Relaxed structures from a DFT study of a C vacancy near the interface of SiO2 on 4H-SiC(11-20)

They can include metastable forms and reference structures, such as a clean host or a free molecule. Learned potentials proposed many of the starting structures, and made any amorphous part.

A periodic cell (C79H4O57Si106, charge +1, net moment 1 μB), relaxed in r2SCAN:
246
Lattice="10.6618 0 0 0 10.0772 0 0.455 0.5969 26.1351" pbc="T T T"
C 8.085 2.18 0.523
Si 2.804 0.156 0.623
C 2.813 2.068 0.586
C 6.377 9.542 0.629
Si 4.57 5.201 0.721
C 4.57 7.088 0.666
Si 6.36 7.645 0.666
C 1.079 9.476 0.728
Si 8.03 0.328 0.832
Si 1 2.587 0.758
Si 6.312 2.771 0.769
C 0.929 4.493 0.791
C 6.341 4.638 0.816
Si 9.93 5.325 0.788
C 10.089 7.196 0.755
Si 1.212 7.63 0.887
Si 9.006 2.739 2.137
Si 0.139 0.09 2.229
Si 5.418 0.164 2.158
Si 3.686 2.669 2.184
C 3.69 4.549 2.239
C 7.32 7.156 2.224
C 3.659 9.612 2.196
C 0.079 1.988 2.259
C 5.454 2.05 2.251
C 9.037 4.621 2.276
Si 1.917 5.139 2.293
Si 7.266 5.24 2.31
Si 3.732 7.708 2.255
Si 9.146 7.692 2.275
C 2.001 7.012 2.38
Si 2.804 0.163 3.747
Si 8.088 0.234 3.685
C 2.788 2.049 3.735
C 8.131 2.105 3.715
C 6.348 9.614 3.698
Si 1.004 2.65 3.798
Si 6.34 2.693 3.779
C 1.022 4.533 3.816
C 6.359 4.583 3.807
Si 4.582 5.198 3.784
Si 9.925 5.181 3.822
C 4.629 7.098 3.773
C 9.955 7.078 3.818
Si 1.067 7.69 3.841
Si 6.393 7.734 3.772
C 1.029 9.58 3.766
C 9.011 9.62 5.22
Si 0.133 0.159 5.306
Si 5.466 0.171 5.289
C 0.127 2.045 5.326
C 5.464 2.06 5.308
Si 3.683 2.678 5.295
Si 9.02 2.688 5.304
C 3.696 4.566 5.315
C 9.022 4.571 5.335
Si 1.922 5.184 5.346
Si 7.247 5.205 5.342
C 7.263 7.103 5.308
Si 3.715 7.715 5.316
Si 9.03 7.724 5.32
C 3.693 9.606 5.285
C 1.941 7.082 5.356
Si 2.801 0.163 6.84
Si 8.124 0.172 6.816
C 2.798 2.056 6.832
C 8.127 2.06 6.831
C 4.595 7.096 6.844
Si 6.366 7.723 6.85
C 1.021 9.607 6.84
C 6.354 9.612 6.82
Si 1.021 2.679 6.87
Si 6.35 2.685 6.858
C 1.027 4.567 6.873
C 6.359 4.573 6.865
Si 4.584 5.2 6.861
Si 9.915 5.205 6.87
C 9.919 7.105 6.852
Si 1.037 7.718 6.876
C 5.463 2.06 8.391
C 10.791 2.06 8.405
Si 3.684 2.681 8.382
Si 9.017 2.685 8.39
C 3.694 4.57 8.392
C 9.025 4.574 8.393
Si 1.92 5.202 8.413
Si 7.25 5.205 8.404
C 1.924 7.098 8.402
C 7.255 7.101 8.381
Si 3.7 7.72 8.384
Si 9.029 7.726 8.392
C 3.687 9.609 8.373
C 9.017 9.615 8.354
Si 5.463 10.243 8.38
Si 10.795 10.244 8.391
C 2.791 2.055 9.906
C 8.123 2.062 9.922
Si 6.347 2.685 9.944
C 1.032 4.573 9.947
C 6.363 4.573 9.937
Si 4.588 5.201 9.936
Si 9.92 5.206 9.931
C 4.594 7.094 9.904
C 9.925 7.102 9.921
Si 1.035 7.726 9.941
Si 6.369 7.724 9.922
C 1.015 9.618 9.929
C 6.349 9.614 9.915
Si 2.794 10.239 9.923
Si 8.125 10.245 9.912
Si 1.017 2.686 9.958
Si 3.671 2.678 11.444
C 7.281 7.103 11.447
Si 3.706 7.711 11.44
C 9.009 9.62 11.447
C 5.448 2.065 11.484
C 10.777 2.078 11.515
Si 9.006 2.689 11.469
C 3.699 4.56 11.467
C 9.037 4.577 11.46
Si 1.932 5.208 11.489
Si 7.259 5.205 11.474
C 1.931 7.102 11.466
Si 9.052 7.733 11.466
C 3.68 9.601 11.458
Si 5.445 10.25 11.462
Si 10.785 10.256 11.48
C 2.739 2.034 12.922
C 4.65 7.035 12.91
C 8.087 2.046 12.996
Si 6.333 2.688 13.047
C 6.38 4.57 13.027
Si 4.599 5.158 13.017
Si 9.952 5.23 12.981
C 9.955 7.113 13.008
Si 1.075 7.742 13.023
Si 6.385 7.738 12.964
C 1 9.619 13.014
C 6.307 9.629 12.992
Si 2.767 10.232 12.999
Si 8.085 10.227 12.989
Si 1.021 2.724 13.073
C 1.083 4.621 13.058
Si 8.974 2.731 14.448
Si 3.859 7.679 14.413
Si 3.569 2.593 14.451
C 9.038 4.61 14.486
Si 7.288 5.3 14.509
C 2.075 7.206 14.545
C 7.263 7.16 14.51
Si 9.022 7.702 14.537
C 3.722 9.521 14.491
C 8.989 9.557 14.468
Si 10.697 10.218 14.52
C 5.358 2.039 14.575
C 10.719 2.036 14.595
C 3.725 4.497 14.6
Si 1.993 5.326 14.614
Si 5.45 10.222 14.591
H 8.493 9.938 15.37
H 2.866 2.076 15.641
O 4.761 7.261 15.748
O 0.961 5.052 15.84
O 3.061 9.478 15.818
O 6.203 9.466 15.845
O 5.468 2.693 15.89
O 6.436 5.006 15.871
Si 10.015 5.312 15.928
O 9.704 6.923 15.861
O 0.559 9.468 15.873
O 8.442 2.337 15.966
O 0.331 2.428 16.004
Si 4.988 4.286 16.003
Si 6.298 7.819 15.986
Si 1.782 8.409 15.975
Si 9.673 2.801 16.95
O 9.594 4.421 17.229
O 4.357 4.623 17.44
O 6.946 7.491 17.444
O 1.651 7.617 17.367
O 9.66 2.057 18.35
Si 7.165 8.133 18.929
Si 4.557 4.281 18.997
Si 1.726 7.795 18.967
O 8.61 8.882 19
O 3.31 8.019 19.238
O 5.854 9.067 19.152
O 4.046 2.793 19.282
O 6.122 4.354 19.378
O 0.633 8.923 19.389
O 3.682 10.42 19.639
Si 9.304 2.119 19.919
O 3.728 5.293 19.919
O 1.388 6.474 19.852
Si 4.404 9.022 19.861
Si 9.835 9.221 20.027
Si 3.301 1.754 20.234
O 1.715 2.036 20.227
O 7.753 2.458 20.172
O 7.196 7.099 20.167
O 9.687 0.676 20.491
O 10.158 3.223 20.731
Si 6.878 3.715 20.658
Si 2.454 5.708 20.812
Si 0.982 2.997 21.299
O 7.754 4.875 21.35
O 1.725 4.42 21.445
O 9.718 8.43 21.431
O 4.612 8.651 21.423
Si 7.177 6.356 21.6
O 3.705 1.806 21.8
O 5.81 3.27 21.768
O 3.018 6.622 22.035
O 5.656 6.345 22.172
Si 4.417 7.366 22.382
Si 4.986 2.231 22.659
O 0.998 2.296 22.777
O 8.091 7.021 22.764
Si 8.971 8.369 22.848
O 5.886 0.942 22.987
O 7.997 9.601 23.212
Si 7.166 0.698 23.924
O 4.439 7.891 23.914
O 8.086 2.034 23.958
O 4.533 2.901 24.049
O 10.086 8.312 24.029
Si 0.855 3.125 24.15
O 10.047 3.793 24.059
O 2.216 4.017 24.352
O 7.59 4.589 24.431
Si 8.644 3.334 24.738
Si 3.632 3.668 25.123
Si 3.984 8.343 25.376
O 6.481 10.51 25.401
O 4.314 5.093 25.545
Si 7.772 5.824 25.497
O 7.473 7.453 25.474
Si 10.312 8.98 25.463
O 1.009 9.916 25.505
O 3.87 9.982 25.49
O 0.75 2.421 25.617
H 6.009 2.933 25.732
O 9.38 5.666 25.686
O 2.507 7.706 25.709
O 9.235 10.137 25.813
H 1.911 5.469 26.048

A periodic cell (C79H4O57Si106, charge +2), relaxed in r2SCAN:
246
Lattice="10.6618 0 0 0 10.0772 0 0.455 0.5969 26.1351" pbc="T T T"
Si 7.559 0.362 0.019
C 8.007 2.151 0.352
Si 2.807 0.151 0.649
C 2.806 2.056 0.576
Si 0.988 2.583 0.717
Si 6.272 2.783 0.726
Si 4.537 5.182 0.719
C 4.521 7.065 0.681
Si 6.294 7.614 0.694
C 1.068 9.475 0.745
C 0.905 4.493 0.769
C 6.313 4.642 0.8
Si 9.901 5.328 0.791
C 10.055 7.218 0.771
Si 1.188 7.632 0.901
C 6.418 9.423 1.027
Si 8.965 2.655 2.047
Si 0.112 0.097 2.239
C 0.058 1.977 2.219
C 5.445 2.037 2.247
Si 3.664 2.651 2.183
C 3.664 4.529 2.239
C 9.002 4.563 2.25
C 3.644 9.594 2.24
Si 5.394 0.16 2.297
Si 1.89 5.123 2.284
Si 7.243 5.199 2.304
C 7.284 7.125 2.253
Si 3.703 7.688 2.278
Si 9.08 7.727 2.288
C 1.973 6.996 2.388
C 2.761 2.03 3.735
C 8.124 2.017 3.667
Si 2.77 0.143 3.775
Si 8.123 0.141 3.823
Si 0.974 2.633 3.783
Si 6.331 2.652 3.776
C 0.992 4.515 3.807
C 6.342 4.547 3.807
Si 9.888 5.149 3.803
Si 4.559 5.167 3.788
C 4.603 7.068 3.789
C 9.912 7.065 3.81
Si 1.033 7.669 3.847
Si 6.364 7.692 3.807
C 0.995 9.562 3.777
C 6.366 9.577 3.795
Si 0.125 0.131 5.336
Si 5.443 0.153 5.347
C 0.111 2.017 5.321
C 5.446 2.037 5.314
Si 9.007 2.649 5.286
Si 3.659 2.657 5.299
C 3.671 4.543 5.318
C 8.999 4.535 5.325
Si 1.895 5.161 5.344
Si 7.227 5.17 5.348
C 7.243 7.067 5.332
Si 3.688 7.69 5.331
Si 9.014 7.681 5.349
C 3.672 9.584 5.307
C 9.013 9.575 5.317
C 1.912 7.06 5.361
C 2.779 2.032 6.837
C 8.109 2.033 6.826
Si 1.002 2.655 6.872
Si 6.332 2.662 6.866
C 1.007 4.54 6.873
C 6.337 4.546 6.871
Si 4.561 5.176 6.866
Si 9.896 5.169 6.872
C 4.571 7.071 6.856
C 9.903 7.067 6.869
Si 1.018 7.691 6.888
Si 6.343 7.693 6.871
C 1.009 9.581 6.863
C 6.339 9.583 6.858
Si 2.784 10.216 6.862
Si 8.11 10.221 6.867
C 5.442 2.037 8.399
C 10.772 2.037 8.408
Si 3.664 2.66 8.388
Si 8.998 2.662 8.391
C 3.674 4.547 8.397
C 9.004 4.548 8.396
Si 1.899 5.179 8.417
Si 7.231 5.181 8.41
C 1.905 7.074 8.412
C 7.236 7.075 8.396
Si 3.679 7.697 8.396
Si 9.011 7.698 8.408
C 3.67 9.586 8.392
C 9.002 9.589 8.39
Si 5.441 10.221 8.407
Si 10.777 10.221 8.409
C 2.769 2.035 9.912
C 8.103 2.041 9.926
Si 6.328 2.666 9.948
C 6.343 4.552 9.944
Si 4.568 5.182 9.939
Si 9.901 5.185 9.935
C 4.576 7.074 9.914
C 9.907 7.08 9.933
Si 1.016 7.706 9.949
Si 6.35 7.703 9.935
C 0.997 9.598 9.944
C 6.332 9.593 9.934
Si 2.774 10.22 9.936
Si 8.108 10.224 9.935
Si 0.996 2.667 9.963
C 1.012 4.553 9.951
Si 3.648 2.663 11.445
Si 3.688 7.694 11.447
C 5.425 2.046 11.49
C 10.756 2.061 11.524
Si 8.985 2.674 11.47
C 3.679 4.544 11.471
C 9.018 4.559 11.465
Si 1.913 5.192 11.492
Si 7.243 5.189 11.477
C 1.914 7.085 11.473
C 7.266 7.084 11.457
Si 9.036 7.716 11.476
C 3.662 9.584 11.469
C 8.992 9.602 11.466
Si 5.425 10.232 11.474
Si 10.767 10.24 11.493
C 2.719 2.02 12.928
C 4.635 7.023 12.915
C 8.062 2.03 13.001
Si 6.311 2.677 13.039
C 6.361 4.554 13.031
Si 4.582 5.146 13.015
Si 9.935 5.218 12.984
C 9.939 7.101 13.016
Si 1.058 7.73 13.027
Si 6.372 7.721 12.972
C 0.983 9.607 13.026
C 6.292 9.614 13.001
Si 2.749 10.219 13.003
Si 8.071 10.211 13.004
Si 0.996 2.714 13.082
C 1.065 4.608 13.062
Si 8.95 2.724 14.448
Si 3.851 7.664 14.42
Si 3.536 2.593 14.454
C 9.023 4.601 14.487
Si 7.277 5.288 14.511
C 7.248 7.148 14.519
C 2.064 7.2 14.544
Si 9.009 7.689 14.547
C 3.704 9.518 14.497
C 8.971 9.545 14.484
Si 10.681 10.206 14.534
C 5.336 2.027 14.598
C 10.695 2.023 14.609
C 3.707 4.489 14.597
Si 1.974 5.318 14.616
Si 5.447 10.206 14.597
H 8.481 9.925 15.389
H 2.846 2.076 15.651
O 0.945 5.041 15.842
O 4.75 7.253 15.755
O 3.045 9.481 15.808
O 5.458 2.687 15.88
O 6.425 4.986 15.871
Si 10 5.302 15.934
O 9.692 6.914 15.867
O 0.546 9.455 15.884
O 6.189 9.459 15.852
O 8.397 2.336 15.955
O 0.285 2.416 16.019
Si 4.965 4.295 15.998
Si 6.287 7.812 15.995
Si 1.771 8.401 15.974
Si 9.615 2.797 16.955
O 9.564 4.417 17.231
O 4.327 4.648 17.42
O 1.68 7.59 17.351
O 6.936 7.509 17.451
O 9.54 2.057 18.351
Si 1.765 7.852 18.94
Si 7.176 8.201 18.911
Si 4.561 4.329 18.98
O 8.639 8.919 18.952
O 5.877 9.153 19.139
O 3.353 8.074 19.192
O 4.068 2.833 19.254
O 6.14 4.423 19.317
O 0.684 9.022 19.278
O 3.671 10.469 19.646
Si 4.424 9.084 19.848
Si 9.248 2.144 19.934
O 3.722 5.333 19.901
O 1.406 6.566 19.862
Si 9.889 9.262 19.95
Si 3.281 1.816 20.198
O 1.698 2.108 20.172
O 7.19 7.183 20.156
O 7.708 2.507 20.259
O 9.673 0.696 20.478
Si 6.862 3.828 20.641
O 10.13 3.265 20.685
Si 2.456 5.76 20.802
Si 0.956 3.055 21.252
O 7.768 4.971 21.324
O 9.881 8.386 21.315
O 1.696 4.479 21.415
O 4.61 8.7 21.412
Si 7.191 6.453 21.59
O 5.7 3.525 21.72
O 3.665 1.916 21.769
O 3.037 6.65 22.033
O 5.685 6.426 22.19
Si 4.423 7.417 22.376
Si 4.987 2.357 22.546
O 6.036 1.125 22.565
O 0.951 2.352 22.732
O 8.112 7.166 22.719
Si 9.094 8.441 22.71
O 8.231 9.801 22.844
Si 7.394 0.967 23.387
O 8.306 2.316 23.492
O 4.422 7.934 23.915
O 4.595 2.83 24.039
O 10.119 8.352 23.971
Si 0.889 3.191 24.102
O 10.153 4.01 24.054
O 2.291 4.001 24.305
O 7.579 4.709 24.346
Si 8.693 3.497 24.549
O 6.935 0.803 24.939
Si 3.679 3.626 25.099
Si 3.965 8.347 25.384
Si 10.318 8.971 25.432
O 4.321 5.07 25.53
Si 7.733 5.873 25.488
O 7.425 7.497 25.484
O 1.004 9.927 25.521
O 3.937 9.991 25.536
O 0.743 2.454 25.553
H 5.898 2.965 25.736
O 9.332 5.716 25.698
O 2.48 7.729 25.711
O 9.23 10.084 25.793
H 1.892 5.471 26.027

A periodic cell (C79H4O57Si106, charge +2), relaxed in r2SCAN:
246
Lattice="10.6618 0 0 0 10.0772 0 0.455 0.5969 26.1351" pbc="T T T"
C 8.105 2.154 0.517
Si 2.818 0.169 0.615
C 2.821 2.081 0.579
Si 6.341 7.624 0.649
C 6.42 9.521 0.649
Si 8.083 0.299 0.66
Si 1.017 2.626 0.735
Si 4.569 5.196 0.712
C 4.557 7.086 0.659
C 10.064 7.235 0.749
C 1.071 9.499 0.721
Si 6.316 2.754 0.755
C 0.936 4.528 0.774
C 6.346 4.623 0.802
Si 9.928 5.331 0.774
Si 1.201 7.657 0.896
Si 9.02 2.74 2.133
Si 0.16 0.184 2.2
Si 5.438 0.167 2.167
C 0.104 2.046 2.248
C 5.46 2.048 2.243
Si 3.688 2.675 2.179
C 3.689 4.556 2.234
C 7.279 7.134 2.219
C 3.674 9.619 2.191
C 9.03 4.625 2.266
Si 1.918 5.157 2.288
Si 7.248 5.216 2.305
Si 9.071 7.6 2.252
Si 3.731 7.713 2.252
C 1.993 7.03 2.377
Si 2.803 0.176 3.742
C 2.791 2.061 3.732
C 8.139 2.083 3.704
C 1.001 9.602 3.744
C 6.367 9.61 3.704
Si 8.081 0.228 3.843
Si 1.014 2.676 3.803
Si 6.336 2.687 3.778
C 1.02 4.558 3.812
C 6.356 4.576 3.806
Si 4.576 5.199 3.786
Si 9.918 5.186 3.82
C 4.619 7.1 3.773
C 9.928 7.111 3.799
Si 1.054 7.71 3.832
Si 6.38 7.724 3.785
Si 0.141 0.174 5.32
Si 5.457 0.176 5.306
C 0.132 2.057 5.323
C 5.465 2.063 5.307
Si 3.681 2.686 5.301
Si 9.029 2.693 5.314
C 3.69 4.574 5.314
C 9.019 4.577 5.329
Si 7.241 5.204 5.349
C 1.925 7.098 5.348
C 7.256 7.102 5.311
Si 3.704 7.72 5.319
Si 9.02 7.72 5.341
C 3.684 9.612 5.279
C 9.024 9.615 5.277
Si 1.917 5.199 5.351
Si 2.801 0.17 6.85
C 2.798 2.062 6.832
C 8.127 2.066 6.833
C 4.586 7.101 6.843
C 1.022 9.614 6.843
C 6.35 9.615 6.827
Si 8.118 0.179 6.861
Si 1.023 2.688 6.88
Si 6.348 2.69 6.868
C 1.025 4.575 6.872
C 6.354 4.576 6.866
Si 4.579 5.206 6.869
Si 9.915 5.207 6.88
C 9.916 7.105 6.855
Si 1.033 7.725 6.883
Si 6.357 7.724 6.862
C 5.461 2.064 8.393
C 10.791 2.066 8.406
Si 3.683 2.687 8.391
Si 9.017 2.692 8.403
C 3.691 4.575 8.394
C 9.022 4.578 8.395
Si 1.917 5.207 8.421
Si 7.246 5.208 8.413
C 1.919 7.103 8.402
C 7.25 7.104 8.383
Si 3.695 7.725 8.393
Si 9.024 7.727 8.405
C 3.685 9.613 8.376
C 9.017 9.617 8.373
Si 5.458 10.248 8.395
Si 10.794 10.251 8.403
C 2.79 2.059 9.909
C 8.121 2.066 9.926
C 1.03 4.578 9.949
C 6.36 4.577 9.94
Si 4.585 5.205 9.945
Si 9.918 5.21 9.941
C 4.59 7.099 9.906
C 9.922 7.105 9.926
Si 1.032 7.73 9.949
Si 6.364 7.728 9.932
C 1.013 9.622 9.933
C 6.346 9.618 9.921
Si 2.791 10.244 9.933
Si 8.122 10.25 9.932
Si 1.016 2.691 9.968
Si 6.345 2.689 9.954
Si 3.703 7.714 11.447
C 5.446 2.068 11.488
C 10.775 2.082 11.518
Si 3.67 2.682 11.453
Si 9.005 2.693 11.479
C 3.696 4.564 11.471
C 9.034 4.58 11.464
Si 1.93 5.212 11.497
Si 7.257 5.209 11.483
C 1.928 7.105 11.469
C 7.278 7.106 11.451
Si 9.049 7.736 11.477
C 3.678 9.604 11.462
C 9.007 9.623 11.457
Si 5.442 10.254 11.473
Si 10.783 10.26 11.49
C 2.737 2.037 12.925
C 4.647 7.038 12.912
C 8.085 2.049 13.002
C 6.378 4.573 13.031
Si 4.597 5.161 13.025
Si 9.95 5.233 12.989
C 9.951 7.116 13.014
Si 1.071 7.745 13.03
Si 6.382 7.741 12.972
C 0.997 9.621 13.019
C 6.304 9.631 12.998
Si 2.764 10.235 13.007
Si 8.082 10.23 13.002
Si 1.02 2.727 13.08
Si 6.332 2.69 13.055
C 1.08 4.624 13.062
Si 3.855 7.682 14.416
Si 3.567 2.595 14.458
Si 8.973 2.733 14.456
C 9.035 4.612 14.493
Si 7.286 5.302 14.517
C 2.072 7.208 14.546
C 7.26 7.162 14.515
Si 9.018 7.705 14.547
C 3.72 9.524 14.495
C 8.986 9.56 14.478
Si 10.695 10.22 14.53
C 5.356 2.041 14.581
C 10.719 2.038 14.599
C 3.722 4.499 14.606
Si 1.991 5.328 14.621
Si 5.447 10.223 14.6
H 8.492 9.94 15.381
H 2.862 2.076 15.645
O 4.756 7.259 15.749
O 0.958 5.055 15.845
O 3.058 9.479 15.82
O 5.466 2.694 15.894
O 6.432 5.008 15.878
Si 10.013 5.314 15.937
O 9.7 6.925 15.868
O 0.557 9.467 15.879
O 6.199 9.464 15.851
O 8.444 2.337 15.973
O 0.334 2.432 16.006
Si 4.985 4.287 16.01
Si 6.291 7.817 15.99
Si 1.781 8.409 15.978
Si 9.676 2.802 16.954
O 9.593 4.421 17.236
O 4.352 4.614 17.449
O 6.934 7.482 17.447
O 1.66 7.606 17.363
O 9.672 2.051 18.351
Si 7.16 8.131 18.925
Si 4.557 4.254 19
Si 1.734 7.774 18.962
O 8.609 8.873 18.985
O 3.322 7.976 19.243
O 5.852 9.068 19.156
O 4.09 2.747 19.274
O 6.119 4.353 19.389
O 0.643 8.908 19.38
O 3.638 10.383 19.64
O 1.385 6.456 19.849
Si 9.307 2.101 19.916
O 3.707 5.232 19.941
Si 4.399 9.003 19.856
Si 9.841 9.207 20.002
Si 3.307 1.733 20.223
O 1.73 2.06 20.22
O 7.755 2.441 20.165
O 7.192 7.101 20.172
O 9.692 0.656 20.486
O 10.151 3.199 20.747
Si 6.885 3.699 20.653
Si 2.44 5.691 20.818
Si 0.981 2.993 21.299
O 7.755 4.862 21.35
O 9.715 8.4 21.4
O 4.615 8.642 21.423
O 1.694 4.427 21.482
Si 7.173 6.342 21.593
O 3.719 1.778 21.792
O 5.835 3.242 21.781
O 3.015 6.611 22.034
O 5.658 6.334 22.182
Si 4.415 7.355 22.373
Si 4.994 2.207 22.652
O 1.01 2.278 22.779
O 8.093 6.996 22.768
Si 8.984 8.336 22.816
O 5.888 0.916 23.015
O 8.016 9.573 23.208
Si 7.199 0.686 23.899
O 8.114 2.029 23.917
O 4.427 7.883 23.912
O 4.538 2.881 24.045
O 10.066 3.808 24.045
O 10.128 8.262 23.983
Si 0.871 3.126 24.134
O 2.225 4.021 24.353
O 7.597 4.574 24.425
Si 8.662 3.332 24.691
Si 3.646 3.667 25.106
Si 3.971 8.342 25.365
Si 10.341 8.967 25.393
O 6.565 10.579 25.434
O 4.323 5.093 25.532
Si 7.773 5.817 25.479
O 7.465 7.444 25.464
O 1.016 9.932 25.496
O 3.888 9.986 25.492
O 0.751 2.439 25.616
O 9.234 10.13 25.627
H 6.022 2.925 25.713
O 9.383 5.682 25.672
O 2.484 7.731 25.712
H 1.916 5.512 26.032

A periodic cell (C79H4O57Si106, charge +2), relaxed in r2SCAN:
246
Lattice="10.6618 0 0 0 10.0772 0 0.455 0.5969 26.1351" pbc="T T T"
Si 7.833 0.143 0.003
C 8.065 2.062 0.327
Si 2.769 0.166 0.635
C 2.787 2.077 0.571
Si 0.977 2.624 0.723
Si 6.305 2.69 0.689
Si 4.54 5.163 0.714
C 4.492 7.053 0.666
Si 6.268 7.578 0.675
C 0.89 4.535 0.766
C 6.316 4.58 0.782
Si 9.875 5.358 0.779
C 9.967 7.271 0.784
C 0.998 9.529 0.781
Si 1.11 7.68 0.866
C 6.493 9.379 1.001
Si 8.971 2.651 2.04
C 0.065 2 2.23
C 5.453 2.019 2.227
Si 3.668 2.651 2.173
C 3.657 4.532 2.234
C 8.994 4.566 2.24
C 3.647 9.599 2.212
Si 0.15 0.147 2.29
Si 5.418 0.143 2.257
Si 1.88 5.147 2.274
Si 7.224 5.173 2.294
C 1.934 7.025 2.348
C 7.255 7.105 2.253
Si 3.678 7.691 2.259
Si 9.038 7.68 2.312
O 9.123 9.516 2.498
C 2.769 2.034 3.73
C 8.123 2.014 3.665
Si 2.787 0.146 3.773
Si 8.111 0.156 3.841
Si 6.331 2.646 3.766
Si 0.983 2.651 3.788
C 0.993 4.529 3.803
C 6.331 4.541 3.803
Si 9.883 5.15 3.804
Si 4.549 5.167 3.784
C 4.58 7.071 3.777
C 9.895 7.062 3.818
Si 1.021 7.678 3.837
Si 6.345 7.685 3.806
C 1.009 9.576 3.794
C 6.374 9.572 3.777
Si 0.125 0.141 5.348
Si 5.446 0.151 5.338
C 0.112 2.027 5.321
C 5.447 2.036 5.307
Si 3.661 2.659 5.298
Si 9.004 2.653 5.287
C 3.667 4.546 5.316
C 8.994 4.536 5.324
Si 1.891 5.169 5.343
Si 7.22 5.168 5.345
C 7.231 7.065 5.329
Si 3.679 7.693 5.327
C 3.677 9.586 5.303
C 9.005 9.585 5.325
C 1.903 7.067 5.351
Si 9.001 7.686 5.356
C 2.779 2.036 6.835
C 8.108 2.036 6.827
Si 1.002 2.66 6.874
Si 6.331 2.662 6.864
C 1.004 4.546 6.871
C 6.333 4.547 6.869
Si 4.558 5.178 6.866
Si 9.892 5.173 6.871
C 4.565 7.073 6.851
C 9.897 7.071 6.869
Si 1.012 7.695 6.887
Si 6.337 7.695 6.871
C 1.009 9.585 6.867
C 6.338 9.585 6.854
Si 2.785 10.22 6.86
Si 8.11 10.223 6.875
C 5.443 2.039 8.397
C 10.772 2.041 8.409
Si 3.664 2.663 8.389
Si 8.998 2.666 8.393
C 3.672 4.55 8.396
C 9.003 4.551 8.395
Si 1.898 5.182 8.417
Si 7.229 5.183 8.41
C 1.902 7.078 8.408
C 7.234 7.077 8.394
Si 3.677 7.7 8.396
Si 9.008 7.702 8.411
C 3.669 9.589 8.39
C 9.002 9.592 8.395
Si 5.441 10.224 8.406
Si 10.777 10.225 8.415
C 2.771 2.038 9.912
C 8.104 2.044 9.926
Si 6.329 2.668 9.95
C 6.343 4.555 9.942
Si 4.568 5.184 9.94
Si 9.901 5.188 9.936
C 4.575 7.077 9.912
C 9.907 7.083 9.933
Si 1.016 7.709 9.95
Si 6.349 7.706 9.935
C 0.998 9.601 9.947
C 6.333 9.596 9.932
Si 2.775 10.223 9.937
Si 8.109 10.227 9.94
Si 0.997 2.671 9.966
C 1.013 4.556 9.951
Si 3.651 2.666 11.448
Si 3.689 7.697 11.447
C 5.427 2.05 11.49
C 10.758 2.064 11.526
Si 8.987 2.676 11.472
C 3.681 4.547 11.471
C 9.019 4.562 11.464
Si 1.915 5.194 11.493
Si 7.244 5.191 11.478
C 1.915 7.088 11.471
C 7.267 7.087 11.456
Si 9.037 7.719 11.478
C 3.664 9.587 11.468
C 8.994 9.605 11.468
Si 5.427 10.235 11.475
Si 10.768 10.243 11.497
C 2.721 2.023 12.93
C 4.638 7.025 12.915
C 8.065 2.034 13
Si 6.314 2.679 13.043
C 6.364 4.558 13.031
Si 4.584 5.148 13.018
Si 9.939 5.221 12.985
C 9.942 7.103 13.016
Si 1.062 7.733 13.027
Si 6.374 7.725 12.973
C 0.986 9.609 13.028
C 6.294 9.617 13.001
Si 2.752 10.222 13.005
Si 8.073 10.214 13.006
Si 1 2.716 13.087
C 1.068 4.61 13.063
Si 8.953 2.726 14.448
Si 3.855 7.667 14.42
Si 3.542 2.593 14.457
C 9.027 4.603 14.486
Si 7.281 5.292 14.51
C 2.069 7.201 14.541
C 7.252 7.152 14.518
Si 9.012 7.692 14.547
C 3.71 9.517 14.494
C 8.975 9.548 14.486
Si 10.684 10.207 14.539
C 5.34 2.031 14.594
C 10.697 2.025 14.613
C 3.711 4.492 14.602
Si 1.978 5.32 14.618
Si 5.447 10.212 14.597
H 8.483 9.926 15.39
H 2.846 2.077 15.652
O 0.948 5.04 15.843
O 4.757 7.258 15.756
O 3.048 9.484 15.806
O 5.459 2.689 15.884
O 6.432 4.991 15.871
Si 10.003 5.303 15.934
O 9.696 6.915 15.867
O 0.548 9.451 15.888
O 6.193 9.465 15.852
O 8.394 2.34 15.953
O 0.283 2.417 16.026
Si 4.974 4.295 16
Si 6.294 7.819 15.997
Si 1.778 8.401 15.97
Si 9.609 2.8 16.956
O 9.564 4.42 17.231
O 1.704 7.581 17.343
O 4.356 4.647 17.433
O 6.956 7.52 17.451
O 9.518 2.06 18.351
Si 1.811 7.822 18.931
Si 7.204 8.181 18.925
Si 4.595 4.298 18.984
O 8.681 8.869 19.003
O 4.073 2.808 19.239
O 3.4 8.046 19.179
O 5.917 9.151 19.16
O 6.174 4.355 19.327
O 0.732 8.984 19.295
O 3.69 10.443 19.656
O 1.455 6.524 19.837
Si 4.456 9.064 19.849
Si 9.273 2.118 19.941
O 3.781 5.303 19.928
Si 9.946 9.23 19.979
Si 3.29 1.794 20.188
O 1.706 2.081 20.162
O 7.183 7.137 20.151
O 7.735 2.454 20.315
O 9.749 0.679 20.46
O 10.15 3.25 20.685
Si 6.887 3.782 20.666
Si 2.494 5.73 20.797
Si 0.977 3.034 21.246
O 7.775 4.942 21.345
O 1.726 4.453 21.405
O 9.963 8.383 21.37
O 4.632 8.676 21.413
Si 7.201 6.429 21.595
O 5.726 3.474 21.743
O 3.656 1.915 21.763
O 3.052 6.63 22.032
O 5.703 6.41 22.22
Si 4.434 7.4 22.381
Si 4.956 2.35 22.573
O 8.133 9.812 22.573
O 5.947 1.088 22.71
O 0.976 2.347 22.737
O 8.133 7.16 22.706
Si 9.051 8.485 22.687
Si 7.39 0.91 23.352
O 8.274 2.272 23.482
O 4.404 7.93 23.915
O 4.546 2.857 24.044
O 10.123 3.99 24.002
Si 0.881 3.218 24.086
O 9.889 8.591 24.076
O 2.264 4.055 24.299
O 7.575 4.659 24.346
Si 8.689 3.446 24.535
O 7.196 10.6 24.916
Si 3.641 3.654 25.097
Si 3.927 8.357 25.371
O 4.31 5.082 25.523
Si 7.732 5.83 25.477
O 7.403 7.452 25.477
O 3.903 10.004 25.524
O 0.734 2.514 25.553
Si 10.028 9.179 25.571
O 0.763 10.074 25.624
H 5.939 2.851 25.696
O 9.336 5.71 25.671
O 2.407 7.81 25.67
H 1.877 5.508 26.022
